Relaxed structures: amorphous Al76Hf12Si12 oxide

A learned potential made each cell by melting and quenching, and DFT then relaxed it at 0 K.

A cell of the glass, with its volume free (Al28Hf4O60Si5), relaxed in r2SCAN+rVV10:
97
Lattice="10.0647 0 0 0 10.0647 0 0 0 10.0647" pbc="T T T"
O 9.672 9.745 0.032
Al 2.292 0.916 0.186
Al 5.496 4.728 0.25
Al 2.876 5.716 0.32
O 8.969 5.83 0.26
O 4.032 0.736 0.54
O 1.191 2.325 0.475
Al 6.659 2.161 0.567
Al 0.846 8.401 0.643
O 8.412 1.992 0.695
O 4.466 6.077 1.045
Al 5.669 7.39 0.984
O 1.947 7.127 1.19
O 7.388 7.919 1.238
O 1.811 9.742 1.317
Si 8.146 6.487 1.458
Hf 8.433 10.007 1.523
O 6.439 0.648 1.631
O 5.745 3.374 1.554
O 2.013 4.78 1.586
O 6.789 5.549 1.674
Al 1.437 3.225 2.021
O 9.668 8.228 1.971
Al 4.781 0.068 2.12
O 4.955 8.286 2.436
O 9.961 0.812 2.622
Al 1.815 6.19 2.629
O 10.026 3.387 2.992
Al 6.193 4.411 2.979
O 8.827 6.308 2.956
Al 1.487 0.013 3.055
O 2.7 2.748 3.148
O 3.32 0.113 3.275
O 8.075 9.2 3.538
Si 9.306 7.924 3.64
Si 4.553 7.394 3.746
O 3.084 6.658 3.783
Al 9.345 4.78 3.898
O 0.844 5.683 4.027
O 5.657 6.228 4.002
O 0.832 8.559 3.976
O 5.724 0.414 4.148
Al 9.84 1.901 4.061
O 7.601 4.244 4.13
O 5.103 3.714 4.197
O 8.081 1.604 4.434
Si 3.586 3.16 4.444
Si 7.268 0.172 4.563
O 1.014 0.844 4.804
Al 4.088 0.199 4.861
O 4.464 8.407 5.016
O 8.903 7.376 5.113
O 2.914 4.359 5.308
Al 2.066 5.939 5.294
O 3.697 1.866 5.46
O 9.612 3.301 5.486
Al 7.782 3.073 5.586
Al 1.148 9.247 5.627
Hf 5.874 5.468 5.932
O 7.487 9.646 6.037
O 2.829 9.794 6.209
O 1.902 7.536 6.272
O 4.057 6.296 6.65
Al 3.653 8.097 6.607
O 7.537 4.53 6.666
O 1.161 5.263 6.75
Al 8.381 8.037 6.691
O 6.979 2.011 6.77
O 9.945 9.147 6.805
O 6.724 7.017 6.858
Al 0.403 3.677 6.994
Al 2.8 1.342 7.136
O 5.038 3.966 7.051
O 1.93 2.889 7.36
Hf 3.177 4.556 7.624
Al 7.647 0.542 7.678
O 9.231 6.662 7.684
O 4.789 8.907 7.669
Al 0.959 6.819 7.82
Al 5.773 2.594 7.946
O 4.291 1.535 8.05
O 9.279 1.21 8.157
O 7.678 8.878 8.268
Al 6.166 7.908 8.388
Al 0.249 9.751 8.431
O 9.545 3.786 8.524
Hf 8.066 5.305 8.542
O 1.873 0.561 8.561
O 2.235 5.977 8.779
O 1.008 8.177 8.946
O 6.435 1.094 9.046
Al 4.873 0.104 9.085
O 6.589 3.614 9.278
O 6.321 6.269 9.298
O 3.905 4.313 9.499
Al 9.652 2.295 9.559
O 5.368 8.645 9.898

A cell of the glass, with its volume free (Al30Hf5O63Si4), relaxed in r2SCAN+rVV10:
102
Lattice="10.4092 0 0 0 10.4092 0 0 0 10.4092" pbc="T T T"
Hf 8.88 3.573 0.13
Si 3.078 1.581 0.15
O 7.01 2.75 0.323
O 6.027 7.452 0.33
Al 6.52 1.022 0.507
O 4.854 4.677 0.494
O 5.721 9.835 0.615
Al 6.269 5.76 0.665
Al 3.178 5.265 0.826
O 8.2 10.21 0.894
O 3.458 8.978 0.984
O 1.233 7.205 1.152
Al 7.145 8.693 1.343
Al 9.739 0.63 1.398
Al 9.758 6.655 1.533
O 0.612 9.833 1.609
O 3.238 1.091 1.718
O 9.007 4.928 1.698
O 1.892 4.833 1.953
Al 4.555 10.072 1.991
O 6.02 1.234 2.241
O 3.666 6.509 2.162
O 8.402 7.746 2.2
O 6.38 5.709 2.44
O 9.788 1.876 2.551
O 5.914 8.586 2.732
Al 1.843 6.77 2.839
Al 5.177 6.936 2.963
Al 7.841 4.828 3.072
O 0.054 6.668 3.167
O 7.586 3.147 3.31
Al 0.983 9.629 3.305
O 3.554 3.058 3.526
Al 2.25 4.199 3.48
Al 3.146 1.266 3.572
Si 6.801 1.775 3.584
O 4.28 10.315 3.706
O 1.447 0.833 3.88
Al 9.011 7.522 3.899
O 1.941 8.299 3.942
O 7.522 0.357 4.096
Al 0.134 2.096 4.069
O 9.973 9.13 4.235
O 8.309 5.868 4.373
O 0.961 3.599 4.473
O 2.312 5.705 4.498
O 4.907 7.246 4.669
O 5.852 2.122 4.848
Hf 6.063 9.241 4.751
Al 4.438 3.022 5.071
O 7.828 8.298 5.057
O 3.312 1.672 5.511
O 9.597 1.704 5.483
Al 3.623 6.393 5.562
Al 0.99 8.144 5.594
O 4.388 4.621 5.717
Al 0.815 4.994 5.736
O 10.379 6.674 5.756
Hf 8.881 10.192 5.753
Al 8.717 5.799 6.108
O 4.542 9.532 6.081
O 9.665 4.265 6.265
O 2.485 7.594 6.491
Si 3.88 0.582 6.552
O 0.325 9.504 6.564
O 7.041 10.07 6.551
O 7.031 5.365 6.661
Al 9.575 2.676 7.116
Al 5.364 5.152 7.06
O 1.807 4.99 7.26
O 4.353 6.571 7.326
O 2.717 10.192 7.349
O 4.943 1.326 7.469
Al 3.836 8.525 7.472
O 9.267 0.848 7.695
Al 6.115 0.112 7.941
O 0.854 2.508 7.894
O 8.861 6.153 7.936
Hf 0.936 0.452 8.06
Al 2.447 6.477 8.191
Al 7.56 4.791 8.275
O 8.515 3.326 8.432
O 5.752 4.09 8.37
O 5.21 9.119 8.501
O 0.878 7.229 8.718
Al 1.572 3.972 8.879
Si 9.974 6.358 9.099
O 3.166 7.982 9.114
O 7.126 0.632 9.22
Al 8.837 0.351 9.389
O 10.344 9.722 9.416
O 2.671 5.351 9.548
O 0.022 4.786 9.573
O 2.242 0.404 9.769
Al 5.501 3.346 9.93
O 7.47 5.113 10.008
Al 4.707 8.571 10.121
O 4.688 1.795 10.171
O 2.342 2.96 10.189
O 9.636 1.673 10.341
O 9.298 7.118 10.321
Hf 1.566 8.74 10.404

A cell of the glass, with its volume free (Al28Hf4O60Si5), relaxed in r2SCAN+rVV10:
97
Lattice="10.169 0 0 0 10.169 0 0 0 10.169" pbc="T T T"
O 3.528 5.713 0.059
O 6.344 9.501 0.445
O 3.559 0.401 0.493
O 6.846 6.496 0.504
O 9.481 9.09 0.536
O 9.513 6.257 0.69
O 0.856 3.978 0.944
O 1.515 7.204 0.925
Hf 4.883 1.683 1.136
Al 3.742 4.374 1.245
O 6.804 2.634 1.269
Al 3.263 7.067 1.324
O 0.576 0.929 1.448
Si 8.095 6.184 1.501
Al 6.254 8.244 1.639
Al 1.002 5.666 1.709
O 3.131 2.711 1.807
Al 1.412 2.446 1.875
Al 9.891 9.67 2.118
O 4.847 7.202 2.249
O 5.184 4.44 2.309
O 7.996 4.792 2.364
O 2.744 5.512 2.354
O 7.819 7.517 2.448
Al 6.551 3.394 2.891
O 2.981 8.669 3.04
O 8.448 9.997 2.995
O 5.424 1.801 3.146
O 5.867 9.287 3.14
O 0.083 5.545 3.275
O 0.608 2.899 3.402
Al 9.256 3.915 3.421
O 0.425 8.683 3.366
O 8.052 2.647 3.525
Hf 4.885 5.585 3.937
Al 4.542 8.27 3.874
Si 1.81 9.15 4.047
Al 8.278 1.091 4.142
O 1.949 0.571 4.256
Hf 7.748 8.416 4.32
Al 5.497 0.539 4.407
O 6.243 4.157 4.589
O 6.185 7.178 4.575
O 3.67 6.926 4.741
Al 0.986 1.878 4.823
Si 10.12 5.794 4.896
O 7.129 0.132 5.063
O 9.595 1.244 5.229
O 9.258 4.404 5.229
O 4.431 9.503 5.206
O 3.799 4.358 5.337
O 9.107 6.99 5.285
O 1.372 5.692 5.629
O 1.692 8.426 5.634
Al 5.166 3.355 5.719
O 5.207 1.631 5.874
O 1.613 2.74 6.186
Al 2.714 6.972 6.175
O 9.013 9.066 6.372
Al 2.423 4.306 6.549
Al 9.136 0.668 6.902
O 7.96 2.021 6.974
Al 0.625 8.926 6.971
Al 4.479 9.484 6.959
Hf 8.376 4.011 7.12
O 0.804 0.473 7.156
Al 8.646 7.48 7.248
O 5.915 3.472 7.33
O 7.855 5.895 7.334
O 3.791 7.922 7.329
Al 6.264 1.604 7.406
O 2.739 5.778 7.55
Al 2.108 1.739 7.691
O 6.022 9.987 7.663
O 3.274 3.224 7.816
O 3.321 0.268 8.048
O 10.063 4.107 8.052
O 0.104 7.607 8.106
O 5.282 5.743 8.428
O 7.473 7.889 8.545
O 8.797 0.169 8.634
Al 4.695 4.034 8.551
Al 3.794 6.685 8.709
Al 6.925 6.133 8.911
Al 7.161 9.584 9.065
O 6.507 1.676 9.216
O 1.184 1.91 9.221
O 7.517 4.228 9.234
O 1.39 9.378 9.454
Si 3.003 9.618 9.521
Al 0.226 3.352 9.572
Al 0.001 0.538 9.834
O 3.671 8.146 9.86
Si 7.468 2.767 9.988
Al 0.285 7.81 9.967
O 9.03 2.324 10.082
O 4.631 3.339 10.142

A cell of the glass, with its volume free (Al28Hf5O60Si4), relaxed in r2SCAN+rVV10:
97
Lattice="10.3989 0 0 0 10.3989 0 0 0 10.3989" pbc="T T T"
O 6.299 3.431 0.417
Al 1.678 3.687 0.355
O 6.942 9.892 0.496
Al 2.73 0.819 0.553
Al 10.042 1.236 0.57
Al 4.737 4.441 0.618
O 1.284 1.891 0.668
Al 7.327 5.923 0.797
O 3.835 7.371 0.898
O 1.972 9.556 0.885
O 0.126 7.152 1.13
O 3.312 3.575 1.164
O 7.718 7.484 1.39
O 8.833 2.079 1.545
O 9.748 10.172 1.487
Si 6.872 8.804 1.644
O 5.696 5.526 1.675
Al 0.508 8.842 1.65
Al 3.569 8.979 1.662
O 3.878 0.408 1.847
Al 7.346 2.967 1.893
O 8.56 4.995 1.944
O 1.031 4.229 2.055
Al 10.304 5.62 2.116
O 5.372 8.653 2.22
Al 8.387 0.555 2.635
O 6.685 1.41 2.589
Al 2.705 3.855 2.838
O 7.644 9.363 2.948
Hf 4.648 6.821 2.951
Al 4.973 1.112 3.057
O 3.114 5.545 3.103
O 3.012 8.164 3.129
O 4.418 2.82 3.337
O 0.376 8.593 3.393
O 7.115 3.803 3.458
Al 8.211 5.189 3.788
O 9.791 6.157 3.807
O 7.231 6.669 4.076
O 9.089 0.236 4.245
Al 5.568 3.768 4.241
Hf 8.833 8.242 4.184
Al 1.76 8.152 4.398
O 4.797 0.187 4.505
O 2.361 3.742 4.617
O 4.966 5.397 4.607
Al 3.121 5.371 4.982
O 4.874 7.932 4.964
O 1.786 6.524 5.171
O 0.567 2.02 5.306
O 2.543 9.295 5.427
Si 4.153 9.417 5.372
O 8.727 4.631 5.517
Al 9.68 0.984 5.644
Al 6.343 7.141 5.587
O 10.045 7.952 5.83
Si 1.697 2.947 5.914
O 6.105 3.41 5.875
O 7.608 8.378 5.852
Hf 10.371 5.942 6.074
Al 7.794 3.455 6.435
O 8.476 1.871 6.669
O 2.793 2.125 6.743
O 1.046 4.241 6.733
O 3.592 4.996 6.693
Al 5.241 4.503 7
O 6.2 6.038 7
O 4.518 9.572 6.976
O 9.811 10.214 6.993
Al 8.845 8.465 7.225
O 8.786 6.645 7.627
O 0.894 6.502 7.82
Al 8.452 0.719 8.082
O 7.381 4.022 8.1
Si 3.605 9.01 8.206
O 7.653 9.489 8.178
O 4.937 3.233 8.26
Hf 2.404 5.303 8.339
Al 3.419 2.274 8.354
Al 7.394 5.857 8.414
O 3.423 7.372 8.35
O 2.188 9.76 8.379
Al 0.492 9.97 8.42
O 6.947 1.285 8.931
O 10.012 8.561 8.91
Al 6.419 2.9 9.12
O 2.269 3.386 9.057
O 9.883 0.905 9.232
Al 6.361 9.978 9.282
O 4.827 9.043 9.378
Hf 10.127 6.653 9.496
O 3.752 1.141 9.597
O 4.066 5.316 9.644
O 6.312 6.548 9.67
Al 4.588 7.066 9.746
O 8.507 5.557 9.875
O 1.064 5.222 10.026

A cell of the glass, with its volume free (Al28Hf4O60Si5), relaxed in r2SCAN+rVV10:
97
Lattice="10.2458 0 0 0 10.2458 0 0 0 10.2458" pbc="T T T"
O 8.936 7.641 0.077
Al 0.052 8.879 0.204
O 2.239 3.827 0.288
O 1.226 7.122 0.472
O 7.404 1.231 0.947
O 6.998 5.44 0.87
O 4.739 10.064 1.014
Hf 0.829 2.479 1.068
Al 5.549 1.479 1.233
O 4.379 5.352 1.248
Al 7.625 7.087 1.159
O 6.122 7.918 1.357
Al 8.71 4.698 1.507
O 4.923 3.085 1.746
Al 3.325 3.927 1.739
O 0.783 9.255 1.794
O 3.464 7.911 1.918
Al 1.786 7.77 1.992
Si 4.842 8.693 1.979
Al 5.959 4.565 2.079
O 10.163 3.906 2.254
O 8.821 6.355 2.313
O 2.342 2.279 2.391
O 7.603 3.541 2.354
O 9.755 1.426 2.522
Al 7.809 1.756 2.695
O 6.119 1.26 2.981
Al 0.144 10.115 3.22
O 2.785 4.477 3.442
O 1.079 6.902 3.37
O 5.022 9.117 3.528
O 9.047 9.058 3.639
O 6.006 5.323 3.733
Al 9.541 7.29 3.707
Al 9.672 3.113 3.813
Al 2.444 2.798 4.089
O 8.33 1.992 4.439
Al 2.155 5.864 4.385
O 1.321 10.04 4.481
Hf 5.271 0.458 4.598
O 7.986 7.081 4.605
O 9.099 4.52 4.744
Al 7.584 5.396 4.663
O 3.572 6.861 4.775
O 0.868 2.925 4.88
O 3.623 1.902 5.045
Al 5.083 5.901 5.265
Al 8.32 8.705 5.45
O 6.913 10.066 5.479
O 10.113 7.865 5.603
O 1.147 5.465 5.802
O 4.105 4.596 5.91
Al 3.653 8.194 5.954
Al 0.823 9.427 6.039
O 3.976 9.905 5.96
O 6.6 5.268 6.137
Al 0.112 3.998 6.216
O 9.366 10.083 6.287
Hf 8.121 1.308 6.381
O 5.199 7.492 6.506
Al 3.154 1.116 6.651
Al 0.108 6.573 6.746
O 5.7 2.407 6.868
O 2.165 8.193 6.879
O 9.208 2.826 6.968
Si 4.526 3.58 7.04
O 7.801 7.982 7.008
O 1.461 0.589 7.124
O 9.102 5.407 7.276
O 3.14 2.818 7.539
Si 6.347 8 7.628
Al 7.387 5.406 7.678
O 0.777 3.938 8.028
O 3.457 0.316 8.4
O 0.583 6.911 8.356
O 6.008 9.315 8.442
O 7.573 1.34 8.468
O 5.013 4.197 8.519
Al 6.251 2.651 8.63
Al 9.32 3.737 8.642
O 6.426 6.629 8.616
Si 1.859 0.32 8.711
O 7.495 3.934 8.651
Al 2.333 4.038 8.745
O 2.949 5.736 8.703
Al 2.255 7.536 8.678
O 1.401 9.123 9.253
O 3.922 7.947 9.354
Al 4.78 10.023 9.416
O 5.309 1.6 9.699
Hf 4.695 6.1 9.684
O 1.512 1.395 9.801
Si 8.388 1.15 9.874
Al 10.139 6.41 9.855
O 9.299 10.139 9.906
O 9.358 2.462 9.985
O 9.501 4.869 10.128

A cell of the glass, with its volume free (Al30Hf5O63Si4), relaxed in r2SCAN+rVV10:
102
Lattice="10.5037 0 0 0 10.5037 0 0 0 10.5037" pbc="T T T"
O 0.014 2.398 0.304
O 1.297 5.539 0.337
O 8.622 5.721 0.6
O 6.438 9.709 0.642
O 10.377 9.79 0.581
Al 2.825 5.999 1.065
Al 2.779 9.37 1.071
O 4.803 2.467 1.178
Al 6.404 3.264 1.331
O 7.805 2.137 1.41
O 2.08 2.365 1.512
O 2.514 7.581 1.867
O 4.112 10.099 1.926
O 10.138 4.183 2.081
O 3.554 4.802 2.145
Al 6.982 9.149 2.126
Al 3.492 3.029 2.224
Al 7.888 5.741 2.186
Al 0.537 2.677 2.32
O 7.638 7.52 2.286
Al 10.344 10.014 2.323
O 6.576 4.586 2.456
O 1.611 9.651 2.477
O 8.43 10.027 2.653
O 10.129 1.25 2.773
Al 8.324 1.271 2.942
O 4.971 6.915 3.233
Si 1.571 8.051 3.2
O 5.804 1.274 3.276
O 10.361 8.45 3.295
Si 4.767 10.476 3.314
O 5.943 9.304 3.543
O 9.033 5.901 3.562
Al 8.851 7.671 3.571
Al 0.096 5.014 3.704
O 1.193 6.432 3.738
O 3.786 2.996 3.936
O 1.092 3.462 3.891
Hf 4.813 5.117 3.903
O 7.978 1.995 4.485
Al 5.792 7.782 4.517
O 3.79 0.129 4.577
O 2.294 8.299 4.71
Al 6.169 2.051 4.795
O 7.753 7.921 4.926
Al 2.482 3.571 4.962
O 5.915 3.742 5.112
O 3.129 5.234 5.167
O 5.865 6.195 5.448
O 0.335 5.089 5.749
Al 3.253 9.487 5.815
Hf 1.771 6.583 5.866
O 4.916 8.609 5.854
Al 8.364 1.548 6.198
O 8.316 5.587 6.2
O 10.002 7.747 6.249
O 6.381 1.115 6.281
Al 6.662 4.83 6.267
Si 8.428 7.223 6.262
O 1.303 10.397 6.375
O 8.915 10.421 6.401
O 10.027 2.346 6.466
O 2.254 2.93 6.609
Al 10.277 9.476 6.71
Al 1.044 1.607 6.891
O 7.772 3.221 7.009
Hf 9.643 4.267 7.183
O 2.431 8.157 7.235
Al 5.75 8.091 7.281
O 3.739 0.044 7.378
O 7.462 7.613 7.475
Al 5.432 0.548 7.636
O 2.336 5.679 7.747
O 6.077 4.801 7.949
Al 2.205 3.97 8.127
O 4.739 7.017 8.129
O 6.002 9.526 8.347
O 0.107 9.306 8.487
O 1.245 1.271 8.594
Al 6.886 3.348 8.618
O 0.538 3.854 8.604
Hf 2.184 9.906 8.561
O 9.363 5.707 8.704
Al 3.08 7.039 8.709
O 5.65 1.954 8.759
Al 5.398 5.801 9.314
O 8.69 0.48 9.474
O 2.993 3.063 9.462
O 8.404 3.292 9.52
Al 8.283 6.675 9.648
Si 9.588 9.67 9.717
O 8.532 8.426 9.766
Al 6.73 8.813 9.775
O 6.564 6.986 9.93
O 2.743 8.411 9.857
Al 4.626 2.758 9.959
O 3.806 5.94 10.091
O 5.94 4.036 10.202
Al 1.708 1.848 10.264
O 2.528 0.271 10.402
Al 8.85 1.892 10.44
Hf 10.209 4.566 10.446
